Relaxed structures from a DFT study of these cases:
- an O vacancy with added H near the interface of amorphous Al2O3 on amorphous InGa3Zn2O8
- an O vacancy near the interface of amorphous Al2O3 on amorphous InGa3Zn2O8

They can include metastable forms and reference structures, such as a clean host or a free molecule. Learned potentials proposed many of the starting structures, and made any amorphous part.

A periodic cell (Al52Ga30HIn10O157Zn20, charge +3), relaxed in r2SCAN:
270
Lattice="11 0 0 0 11 0 0 0 25.3497" pbc="T T T"
Ga 8.412 3.825 0.173
O 7.869 9.359 0.263
O 0.341 9.914 0.264
In 2.56 3.893 0.376
Zn 7.343 0.274 0.493
Zn 3.672 0.772 0.678
Ga 5.629 5.16 0.946
O 5.986 7.107 0.935
Ga 9.627 9.105 0.904
Ga 3.264 7.238 1.013
O 8.923 5.421 1.119
O 3.762 5.456 1.093
O 5.82 3.165 1.193
In 10.916 6.165 1.164
O 1.452 7.728 1.213
O 9.1 2.772 1.547
Zn 0.046 2.913 1.641
O 0.469 1.022 1.723
O 3.022 2.358 1.732
Zn 1.519 9.723 1.847
O 3.244 10.451 2.02
O 6.382 0.429 2.144
O 9.118 10.518 2.114
O 0.758 4.56 2.352
O 9.897 7.773 2.365
O 3.973 7.846 2.628
Ga 6.115 2.142 2.65
Zn 8.326 6.389 2.73
O 6.049 5.409 2.824
Ga 5.7 7.27 2.931
Ga 10.385 0.412 3.074
Zn 8.822 3.62 3.187
O 7.334 7.964 3.322
In 7.423 10.013 3.287
Ga 2.832 2.057 3.502
O 0.456 9.85 3.585
Ga 3.882 10.131 3.655
O 4.692 2.54 3.921
Ga 10.83 8.078 3.928
O 7.337 2.526 3.993
Zn 4.81 4.598 3.968
O 1.137 6.829 3.996
Ga 1.29 4.935 4.079
O 10.036 1.805 4.247
O 8.875 5.193 4.209
Zn 3.055 7.21 4.313
O 5.579 10.048 4.285
O 2.858 0.563 4.599
O 1.737 3.054 4.559
O 3.162 5.239 4.746
O 8.637 10.643 4.933
O 5.187 7.253 5.022
O 3.193 8.992 5.016
Zn 1.597 10.092 5.105
Ga 8.337 1.484 5.208
Ga 5.489 2.445 5.628
Zn 10.875 2.832 5.713
Ga 5.245 8.964 5.744
O 5.888 4.275 5.78
O 0.506 4.747 5.834
O 10.434 8.261 5.783
In 7.915 4.803 6.003
O 6.704 1.234 6.236
Zn 4.86 5.996 6.4
O 8.889 2.835 6.47
In 2.433 4.034 6.543
In 8.836 9.36 6.589
Zn 2.462 0.925 6.75
O 3.96 2.377 6.792
Zn 10.723 6.202 6.775
O 6.834 9.085 6.878
O 4.676 10.392 6.902
O 1.288 10.34 6.978
O 1.118 2.424 7.302
O 8.943 5.976 7.3
Ga 0.617 8.726 7.397
O 1.231 7.08 7.648
Ga 6.506 10.842 7.571
O 3.6 5.228 7.766
O 6.016 6.353 7.871
O 8.474 0.091 8.013
In 8.019 2.3 8.421
O 10.033 8.998 8.429
Ga 4.431 1.996 8.564
Ga 4.097 10.009 8.568
O 3.202 0.609 8.842
O 6.094 1.315 8.767
O 7.011 4.095 8.81
Ga 5.303 4.901 8.911
Zn 2.668 6.633 8.931
Ga 0.318 2.657 8.99
O 3.64 8.368 9.041
Zn 8.54 5.315 9.102
In 5.876 7.783 9.338
O 9.636 3.273 9.402
O 5.83 9.896 9.437
O 0.077 0.866 9.617
O 4.373 3.37 9.71
Ga 9.508 10.845 9.653
O 1.492 3.897 9.775
Ga 9.486 7.92 9.897
O 7.763 7.276 10.013
O 10.053 6.207 10.065
Zn 1.772 0.25 10.16
O 4.71 6.16 10.171
H 3.015 9.091 10.265
O 8.242 1.043 10.466
Zn 6.393 0.396 10.615
O 1.85 6.806 10.736
Ga 2.927 3.398 10.856
O 9.75 9.458 10.961
O 2.568 9.649 11
In 0.479 5.272 11.177
O 2.385 1.691 11.43
In 9.162 2.554 11.635
Zn 7.817 6.307 11.818
O 5.255 1.01 12.033
Ga 4.371 6.267 11.965
Ga 1.981 8.138 11.99
O 10.989 3.423 12.094
O 8.238 4.46 12.1
O 3.403 4.615 12.155
O 6.031 6.997 12.357
Zn 3.601 0.264 12.498
Ga 0.989 1.49 12.746
O 10.243 0.942 12.783
Ga 9.782 9.162 12.855
O 3.442 7.543 12.97
O 8.464 7.86 12.956
O 0.516 8.324 13.083
O 0.471 5.63 13.277
Ga 6.164 1.84 13.4
O 1.966 10.948 13.378
O 8.007 2.067 13.539
O 5.985 3.665 13.584
Ga 6.723 8.271 13.568
Zn 4.093 4.009 13.813
Al 7.832 4.071 13.793
O 6.549 10.073 13.753
Al 0.152 4.014 13.907
O 1.385 2.701 14.006
Al 0.602 7.005 14.327
O 9.674 10.01 14.473
Ga 9.416 0.914 14.583
O 9.498 3.928 14.584
O 7.492 5.6 14.744
Al 3.713 7.501 14.847
O 4.199 5.69 14.947
O 5.494 1.363 15.098
O 5.753 7.609 15.074
O 3.377 9.301 15.071
Al 2.002 10.438 15.08
O 2.066 6.775 15.219
Al 6.463 10.846 15.314
O 10.298 7.252 15.429
O 3.303 3.401 15.523
Al 5.872 5.777 15.586
Al 1.496 2.466 15.797
O 0.84 4.272 15.758
Al 2.53 5.113 15.82
Al 8.713 6.494 15.778
O 8.046 0.385 15.904
O 10.552 1.874 15.862
O 2.321 0.907 15.992
Al 9.947 8.986 15.992
O 0.699 9.635 16.006
O 8.238 8.239 16.064
Al 4.808 2.681 16.185
Al 9.796 3.515 16.377
O 5.837 4.118 16.448
O 5.743 9.801 16.506
Al 6.59 8.215 16.732
Al 4.079 9.36 16.714
O 9.014 5.143 16.919
O 8.119 2.845 16.97
O 4.061 7.629 16.951
O 6.744 6.365 17.138
Al 7.345 4.399 17.365
Al 8.028 1.187 17.488
O 2.633 5.286 17.563
O 4.374 1.921 17.666
O 1.623 2.554 17.726
Al 1.198 9.614 17.738
O 2.954 10.181 17.662
Al 2.752 1.002 17.903
Al 2.924 6.956 18.127
O 10.252 9.117 18.066
O 10.402 3.452 18.169
O 1.467 7.946 18.205
O 6.6 0.601 18.332
Al 1.3 4.313 18.354
O 9.439 0.804 18.482
Al 0.003 1.788 18.526
O 6.911 8.527 18.453
O 0.984 0.203 18.559
O 0.223 5.702 18.598
Al 9.553 5.042 18.93
Al 7.337 6.831 18.919
Al 10.841 7.418 18.934
O 9.086 6.854 19.033
O 7.578 4.782 19.079
Al 5.204 1.55 19.218
Al 9.546 10.234 19.339
Al 6.466 10.059 19.372
O 3.466 0.928 19.678
O 3.559 6.789 19.745
O 4.826 9.343 19.672
O 2.04 4.213 20.042
O 6.026 2.918 20.124
O 6.067 6.455 20.106
O 0.587 1.891 20.228
O 8.049 10.04 20.221
Al 1.108 0.14 20.458
Al 6.243 4.707 20.519
O 5.804 0.461 20.63
O 2.216 9.716 20.598
O 9.865 4.697 20.663
O 0.266 7.493 20.659
Al 5.004 7.83 20.651
Al 3.883 10.47 20.676
Al 3.051 5.494 20.808
O 10.549 10.328 20.755
Al 1.447 3.007 21.22
O 4.486 4.649 21.44
Al 6.664 1.821 21.457
Al 0.143 5.811 21.505
Al 1.824 8.124 21.516
O 6.317 8.583 21.692
O 8.35 2.325 21.929
O 1.891 6.238 21.896
O 3.693 8.118 21.915
Al 7.712 9.549 21.893
O 7.285 4.87 22.026
Al 8.959 4.169 22.112
O 2.818 2.421 22.235
O 1.133 0.391 22.268
O 0.56 3.978 22.35
O 4.03 10.883 22.497
Al 10.739 10.175 22.567
Al 4.241 3.378 22.651
O 9.216 9.053 22.707
O 5.73 2.445 22.832
O 9.94 6.008 22.795
O 7.23 0.068 22.875
Al 2.608 0.804 23.036
O 0.916 8.813 23.024
Al 8.579 1.361 23.428
Al 6.686 5.749 23.449
Al 9.37 7.465 23.51
Al 4.301 7.905 23.525
Al 5.498 10.744 23.51
O 5.135 6.412 23.677
O 10.078 0.483 23.865
O 9.377 3.718 23.893
Al 0.136 3.999 24.015
O 7.712 7.092 24.003
O 5.465 9.115 24.238
O 4.137 3.44 24.419
O 2.235 0.563 24.712
Al 5.82 2.605 24.729
O 2.956 8.026 24.683
O 7.629 1.946 24.82
O 6.736 4.517 24.791
Al 1.127 8.407 24.759
O 5.282 0.826 24.914
O 0.652 2.632 25.043
O 1.012 5.19 24.981
O 10.338 7.727 24.993
Al 6.716 8.134 25.055
Al 0.503 0.776 25.194

A periodic cell (Al52Ga30HIn10O157Zn20, charge +3), relaxed in r2SCAN:
270
Lattice="11 0 0 0 11 0 0 0 25.3497" pbc="T T T"
Ga 8.347 3.836 0.216
O 7.858 9.375 0.221
O 0.272 9.903 0.318
In 2.494 3.865 0.429
Zn 7.505 0.298 0.717
Zn 3.593 0.726 0.723
Ga 5.569 5.193 0.946
O 5.872 7.142 0.929
Ga 9.559 9.095 0.933
Ga 3.225 7.234 1.011
O 3.698 5.445 1.115
O 5.757 3.15 1.224
O 8.855 5.429 1.159
In 10.862 6.155 1.183
O 1.405 7.72 1.218
O 8.965 2.796 1.637
Zn 10.914 2.893 1.705
O 0.346 1.009 1.751
O 2.931 2.318 1.773
Zn 1.441 9.668 1.925
O 3.133 10.477 2.127
O 6.245 0.323 2.208
O 8.954 10.514 2.188
O 9.806 7.765 2.333
O 0.682 4.527 2.365
Ga 5.99 2.062 2.642
O 3.87 7.856 2.647
O 5.971 5.433 2.818
Zn 8.228 6.408 2.759
Ga 5.583 7.284 3.02
Ga 10.288 0.377 3.111
Zn 8.602 3.703 3.244
O 7.225 7.98 3.319
Ga 2.697 1.969 3.537
In 7.229 10.007 3.52
O 0.346 9.829 3.642
Ga 3.732 10.132 3.779
O 4.579 2.466 3.915
Zn 4.707 4.529 3.867
Ga 10.675 8.043 3.93
O 7.226 2.43 3.985
O 0.997 6.788 3.951
Ga 1.2 4.899 4.102
Zn 2.906 7.146 4.248
O 10.011 1.77 4.298
O 8.719 5.247 4.292
O 1.64 3.021 4.584
O 5.368 9.955 4.566
O 2.667 0.497 4.685
O 3.089 5.185 4.685
O 5 7.269 5.043
O 2.914 8.927 5.054
O 8.52 10.65 5.064
Ga 8.345 1.529 5.218
Zn 1.273 9.931 5.342
Ga 5.499 2.469 5.559
O 5.896 4.256 5.647
O 10.286 8.206 5.716
Zn 10.806 2.889 5.785
O 0.53 4.803 5.91
Ga 4.582 8.828 6.009
In 7.855 4.995 6.196
O 6.708 1.294 6.266
Zn 4.86 5.874 6.285
O 8.847 2.907 6.465
In 2.434 3.93 6.51
Zn 2.615 0.783 6.742
Zn 10.843 6.461 6.707
O 4.016 2.314 6.799
In 9.027 9.48 6.762
O 4.513 10.46 7.049
O 1.358 10.314 7.206
O 1.112 2.371 7.312
O 7.008 9.154 7.302
Ga 6.318 10.842 7.316
O 9.156 5.955 7.445
O 6.293 6.098 7.594
O 3.731 5.063 7.688
O 1.325 7.184 7.77
O 4.101 8.133 7.888
O 8.867 0.239 8.044
Ga 1.032 8.872 8.271
In 8.046 2.194 8.39
Ga 4.531 1.882 8.554
O 10.178 8.985 8.579
Zn 2.949 6.582 8.69
O 6.153 1.055 8.773
Ga 5.458 4.834 8.823
In 6.143 7.807 8.844
Ga 3.947 9.8 8.809
O 7.128 3.993 8.883
O 3.284 0.594 8.975
Ga 0.36 2.614 8.982
Zn 8.802 5.128 9.142
O 9.679 3.243 9.424
O 4.534 3.3 9.672
O 1.589 3.779 9.804
Ga 9.564 10.904 9.764
O 0.111 0.969 9.897
O 4.873 6.264 9.912
Ga 9.477 7.912 9.935
O 5.416 9.585 9.911
O 7.771 7.313 9.987
O 2.123 9.33 9.989
Zn 1.834 0.284 10.159
O 10.061 6.226 10.295
O 8.181 0.986 10.541
O 2.129 6.6 10.543
Zn 6.344 0.164 10.632
Ga 3.099 3.362 10.803
O 9.712 9.477 11.004
In 0.632 5.225 11.088
O 2.473 1.678 11.53
Ga 2.052 8.109 11.532
In 9.103 2.565 11.595
Ga 4.448 6.35 11.704
Zn 7.828 6.297 11.721
O 3.568 4.654 12.03
O 5.308 1.054 12.069
O 10.966 3.439 12.082
O 8.248 4.457 12.078
O 6.063 6.889 12.405
Ga 0.873 1.772 12.557
Zn 3.667 0.486 12.694
O 3.488 7.686 12.692
O 10.284 0.933 12.764
O 0.698 8.444 12.842
Ga 9.778 9.171 12.834
O 8.512 7.827 12.944
H 1.556 10.036 13.124
O 0.603 5.678 13.159
Ga 6.261 1.868 13.407
Ga 6.766 8.251 13.511
O 2.009 10.838 13.474
O 8.096 2.109 13.574
O 6.06 3.677 13.609
Zn 4.194 4.122 13.739
O 6.629 10.062 13.73
Al 7.874 4.126 13.784
Al 0.214 4.122 13.915
O 1.424 2.75 13.95
Al 0.738 7.109 14.133
O 9.751 10.015 14.448
Ga 9.483 0.936 14.57
O 9.555 4.059 14.576
Al 3.799 7.564 14.591
O 7.525 5.645 14.73
O 4.255 5.775 14.863
O 5.801 7.659 15.05
O 3.518 9.301 15.047
O 5.53 1.36 15.076
O 2.168 6.884 15.078
O 10.4 7.298 15.233
Al 2.168 10.435 15.327
Al 6.517 10.842 15.29
O 3.367 3.488 15.454
Al 5.907 5.845 15.579
Al 1.558 2.572 15.744
O 0.933 4.373 15.674
Al 8.845 6.483 15.659
O 10.591 1.951 15.816
Al 2.606 5.219 15.768
O 8.099 0.401 15.883
O 2.414 1.039 15.919
Al 10.018 8.979 15.944
O 0.744 9.649 16.02
Al 4.847 2.729 16.138
O 8.349 8.197 16.071
Al 9.786 3.546 16.369
O 5.862 4.173 16.413
O 5.834 9.803 16.51
Al 6.694 8.219 16.742
Al 4.189 9.293 16.736
O 8.125 2.885 16.942
O 9.051 5.194 16.894
O 4.175 7.617 17.076
O 6.753 6.389 17.151
Al 7.364 4.468 17.342
O 2.937 10.225 17.429
Al 8.049 1.216 17.469
O 2.649 5.336 17.526
O 4.418 1.981 17.632
O 1.654 2.611 17.688
Al 1.198 9.618 17.773
Al 2.794 1.065 17.866
O 10.421 3.478 18.14
O 10.3 9.13 18.083
Al 2.973 6.972 18.164
O 1.513 7.965 18.229
O 6.63 0.625 18.328
Al 1.334 4.357 18.349
O 9.477 0.82 18.442
O 1.044 0.241 18.529
Al 0.036 1.818 18.499
O 6.979 8.552 18.467
O 0.236 5.727 18.584
Al 9.57 5.06 18.945
Al 7.357 6.84 18.938
Al 10.862 7.434 18.957
O 7.603 4.798 19.067
O 9.108 6.869 19.07
Al 5.238 1.576 19.193
Al 9.547 10.258 19.332
Al 6.476 10.067 19.383
O 3.501 0.928 19.604
O 4.811 9.354 19.621
O 3.55 6.787 19.795
O 6.041 2.922 20.142
O 2.022 4.242 20.059
O 6.06 6.455 20.096
O 0.602 1.911 20.204
O 8.058 10.113 20.232
Al 1.115 0.163 20.456
Al 6.237 4.711 20.533
O 5.779 0.465 20.618
Al 4.992 7.84 20.635
O 2.233 9.752 20.585
O 9.878 4.693 20.67
O 0.291 7.502 20.675
O 10.565 10.334 20.734
Al 3.916 10.507 20.67
Al 3.04 5.5 20.859
Al 1.416 3.027 21.238
Al 6.644 1.814 21.495
O 4.476 4.636 21.456
Al 0.134 5.827 21.538
Al 1.829 8.153 21.536
O 6.321 8.613 21.617
O 1.882 6.246 21.948
O 3.689 8.152 21.917
Al 7.694 9.583 21.892
O 8.327 2.336 21.978
O 7.269 4.882 22.04
Al 8.954 4.2 22.141
O 2.791 2.428 22.24
O 1.108 0.418 22.261
O 0.518 3.972 22.388
O 4.014 10.911 22.5
Al 10.72 10.194 22.564
Al 4.213 3.382 22.684
O 9.194 9.067 22.694
O 9.877 6.024 22.774
O 7.181 0.092 22.87
O 5.7 2.443 22.866
O 0.904 8.847 23.035
Al 2.579 0.81 23.057
Al 8.528 1.351 23.47
Al 6.647 5.747 23.466
Al 9.318 7.478 23.516
Al 4.264 7.903 23.536
O 5.085 6.399 23.648
Al 5.46 10.769 23.561
O 10.043 0.479 23.878
O 9.33 3.749 23.943
O 7.66 7.102 24.019
Al 0.095 3.972 24.06
O 5.439 9.114 24.215
O 4.078 3.439 24.449
O 2.17 0.539 24.726
O 2.915 8.03 24.689
Al 5.752 2.575 24.777
O 6.679 4.521 24.821
Al 1.075 8.411 24.777
O 5.171 0.837 24.945
O 7.585 1.905 24.886
O 0.964 5.175 25.008
O 10.305 7.717 24.983
O 0.584 2.612 25.095
Al 6.676 8.158 25.081
Al 0.447 0.76 25.235

A periodic cell (Al52Ga30HIn10O157Zn20, charge +3), relaxed in r2SCAN:
270
Lattice="11 0 0 0 11 0 0 0 25.3497" pbc="T T T"
Ga 8.365 3.838 0.217
O 7.881 9.379 0.223
O 0.291 9.908 0.32
In 2.514 3.877 0.424
Zn 7.541 0.308 0.704
Zn 3.61 0.738 0.725
Ga 5.587 5.196 0.95
O 5.889 7.147 0.924
Ga 9.582 9.096 0.933
Ga 3.247 7.241 1.012
O 3.717 5.452 1.113
O 5.774 3.155 1.228
O 8.871 5.432 1.153
In 10.877 6.159 1.17
O 1.425 7.724 1.211
O 8.991 2.796 1.632
Zn 10.939 2.905 1.704
O 0.37 1.02 1.759
O 2.944 2.333 1.77
Zn 1.466 9.668 1.923
O 3.143 10.502 2.138
O 6.274 0.332 2.177
O 8.988 10.521 2.183
O 9.827 7.759 2.327
O 0.7 4.544 2.361
Ga 6.011 2.06 2.642
O 3.894 7.868 2.642
O 5.992 5.444 2.818
Zn 8.244 6.396 2.763
Ga 5.609 7.299 3.013
Ga 10.313 0.386 3.119
Zn 8.621 3.683 3.252
O 7.258 7.989 3.304
Ga 2.704 1.984 3.532
In 7.262 10.021 3.486
O 0.365 9.824 3.635
Ga 3.748 10.168 3.79
O 4.593 2.453 3.912
Zn 4.743 4.518 3.869
O 1.056 6.816 3.939
Ga 10.704 8.035 3.915
O 7.248 2.415 3.981
Ga 1.238 4.931 4.088
O 10.015 1.77 4.312
O 8.721 5.231 4.297
Zn 2.958 7.185 4.268
O 5.407 9.996 4.512
O 1.655 3.051 4.576
O 2.657 0.52 4.694
O 3.127 5.21 4.682
O 5.06 7.304 5.034
O 2.989 8.959 5.084
O 8.52 10.644 5.069
Ga 8.346 1.53 5.244
Zn 1.314 9.913 5.319
Ga 5.475 2.44 5.578
O 5.88 4.236 5.653
O 10.293 8.163 5.698
Zn 10.796 2.937 5.763
O 0.541 4.835 5.893
Ga 4.726 8.893 5.987
In 7.838 4.994 6.199
O 6.726 1.331 6.301
Zn 4.845 5.893 6.251
O 8.867 2.913 6.489
In 2.433 3.961 6.505
Zn 2.455 0.87 6.744
Zn 10.839 6.452 6.737
In 8.985 9.384 6.706
O 3.971 2.32 6.787
O 4.694 10.495 7.041
O 6.972 9.069 7.242
O 1.259 10.343 7.159
O 1.093 2.407 7.302
O 9.133 5.974 7.442
Ga 6.517 10.867 7.42
O 6.274 6.092 7.563
O 3.701 5.118 7.668
O 1.266 7.23 7.838
O 4.09 8.172 7.896
O 8.589 0.168 8.023
Ga 0.95 8.937 8.275
In 8.026 2.249 8.427
Ga 4.49 1.868 8.531
O 10.073 9.048 8.593
Zn 2.921 6.644 8.681
Ga 4.057 9.862 8.712
O 6.122 1.109 8.822
Ga 5.418 4.829 8.784
In 6.136 7.783 8.832
O 3.236 0.552 8.904
O 7.099 4.031 8.902
Ga 0.322 2.65 8.977
Zn 8.774 5.188 9.168
O 9.656 3.29 9.435
O 4.463 3.312 9.627
O 0.033 0.94 9.747
Ga 9.496 10.859 9.709
O 1.556 3.841 9.753
O 4.856 6.268 9.865
O 5.448 9.6 9.915
O 7.753 7.194 9.984
Ga 9.43 7.91 9.971
O 1.859 9.373 9.974
Zn 1.782 0.326 10.133
O 10.157 6.277 10.232
O 8.197 1.012 10.527
Zn 6.357 0.21 10.644
O 2.219 6.617 10.668
Ga 3.04 3.381 10.777
O 9.606 9.467 11.028
In 0.624 5.215 11.124
O 2.45 1.707 11.438
Ga 1.793 8.237 11.45
In 9.174 2.542 11.615
Ga 4.242 6.384 11.588
Zn 7.639 6.253 11.753
O 3.534 4.658 12.037
O 5.332 1.11 12.061
O 0.015 3.392 12.086
O 8.255 4.463 12.081
O 5.856 6.912 12.412
O 3.424 8.006 12.444
H 4.08 8.714 12.485
Zn 3.687 0.567 12.668
Ga 0.993 1.508 12.698
O 10.275 0.921 12.794
O 0.527 8.281 12.813
O 8.398 7.784 12.947
Ga 9.72 9.095 12.857
O 0.671 5.59 13.202
O 2.07 10.924 13.326
Ga 6.259 1.902 13.42
Ga 6.68 8.205 13.543
O 8.092 2.109 13.574
O 6.067 3.708 13.648
Zn 4.208 4.168 13.741
O 6.52 10.012 13.735
Al 7.907 4.106 13.786
Al 0.226 4.018 13.878
O 1.435 2.678 13.98
Al 0.734 7.043 14.141
O 9.718 9.97 14.461
Ga 9.471 0.902 14.576
O 9.574 4.025 14.575
O 7.55 5.626 14.738
O 4.267 5.732 15.009
O 5.528 1.351 15.076
O 2.169 6.815 15.093
O 5.809 7.61 15.141
O 3.508 9.304 15.119
Al 2.108 10.429 15.062
Al 3.834 7.51 15.174
O 10.413 7.259 15.251
Al 6.492 10.826 15.281
O 3.371 3.434 15.449
Al 5.961 5.762 15.612
O 0.905 4.284 15.711
Al 8.865 6.458 15.674
O 10.591 1.899 15.833
Al 1.543 2.472 15.768
Al 2.568 5.111 15.784
O 8.074 0.385 15.87
O 2.38 0.919 15.953
Al 10.046 8.953 15.96
O 0.786 9.623 15.971
O 8.371 8.164 16.087
Al 4.848 2.696 16.151
Al 9.838 3.535 16.366
O 5.9 4.11 16.451
O 5.846 9.787 16.529
Al 6.733 8.205 16.756
Al 4.182 9.418 16.824
O 9.064 5.171 16.907
O 8.174 2.86 16.955
O 4.048 7.669 17.017
O 6.745 6.36 17.184
Al 7.398 4.415 17.379
Al 8.049 1.194 17.464
O 2.637 5.312 17.531
O 4.412 1.942 17.641
O 1.664 2.572 17.698
Al 1.23 9.639 17.73
O 2.977 10.226 17.66
Al 2.785 1.041 17.905
O 10.292 9.134 18.038
O 10.454 3.475 18.155
Al 2.909 6.952 18.173
O 1.486 7.972 18.213
O 6.63 0.614 18.332
O 9.469 0.816 18.449
Al 1.318 4.325 18.358
O 1.008 0.226 18.545
Al 0.029 1.801 18.516
O 6.973 8.53 18.481
O 0.251 5.728 18.593
Al 9.586 5.059 18.954
Al 7.362 6.817 18.951
Al 10.861 7.439 18.954
O 7.627 4.782 19.093
O 9.115 6.866 19.069
Al 5.236 1.568 19.209
Al 9.568 10.253 19.323
Al 6.49 10.061 19.399
O 4.821 9.349 19.62
O 3.494 0.959 19.661
O 3.558 6.779 19.77
O 6.051 2.913 20.145
O 2.032 4.229 20.059
O 6.064 6.44 20.106
O 0.603 1.904 20.217
O 8.079 10.103 20.226
Al 1.122 0.153 20.461
Al 6.243 4.698 20.549
O 5.793 0.454 20.623
Al 5.008 7.837 20.637
O 2.243 9.745 20.601
O 9.894 4.693 20.674
O 0.298 7.503 20.671
O 10.573 10.321 20.738
Al 3.918 10.502 20.675
Al 3.051 5.494 20.849
Al 1.43 3.017 21.245
Al 6.66 1.804 21.499
O 4.483 4.63 21.453
Al 0.147 5.826 21.538
Al 1.837 8.152 21.538
O 6.342 8.615 21.603
O 1.895 6.246 21.935
O 3.706 8.138 21.911
Al 7.713 9.585 21.89
O 8.343 2.337 21.974
O 7.282 4.879 22.046
Al 8.967 4.198 22.142
O 1.118 0.414 22.267
O 2.8 2.427 22.256
O 0.534 3.973 22.387
O 4.026 10.903 22.505
Al 10.732 10.192 22.569
Al 4.225 3.379 22.686
O 9.207 9.068 22.699
O 9.892 6.024 22.776
O 7.197 0.099 22.864
O 5.715 2.444 22.864
O 0.917 8.842 23.037
Al 2.591 0.804 23.061
Al 8.549 1.36 23.468
Al 6.664 5.748 23.471
Al 9.334 7.479 23.518
Al 4.284 7.904 23.533
O 5.101 6.399 23.641
Al 5.474 10.775 23.562
O 10.056 0.481 23.883
O 9.346 3.744 23.941
O 7.677 7.104 24.019
Al 0.111 3.97 24.058
O 5.463 9.116 24.207
O 4.099 3.448 24.449
O 2.185 0.538 24.731
O 2.937 8.037 24.686
Al 5.769 2.582 24.779
O 6.696 4.522 24.823
Al 1.096 8.415 24.778
O 5.182 0.845 24.939
O 7.601 1.912 24.88
O 0.981 5.178 24.999
O 10.324 7.721 24.982
O 0.601 2.615 25.096
Al 6.697 8.164 25.081
Al 0.465 0.764 25.241
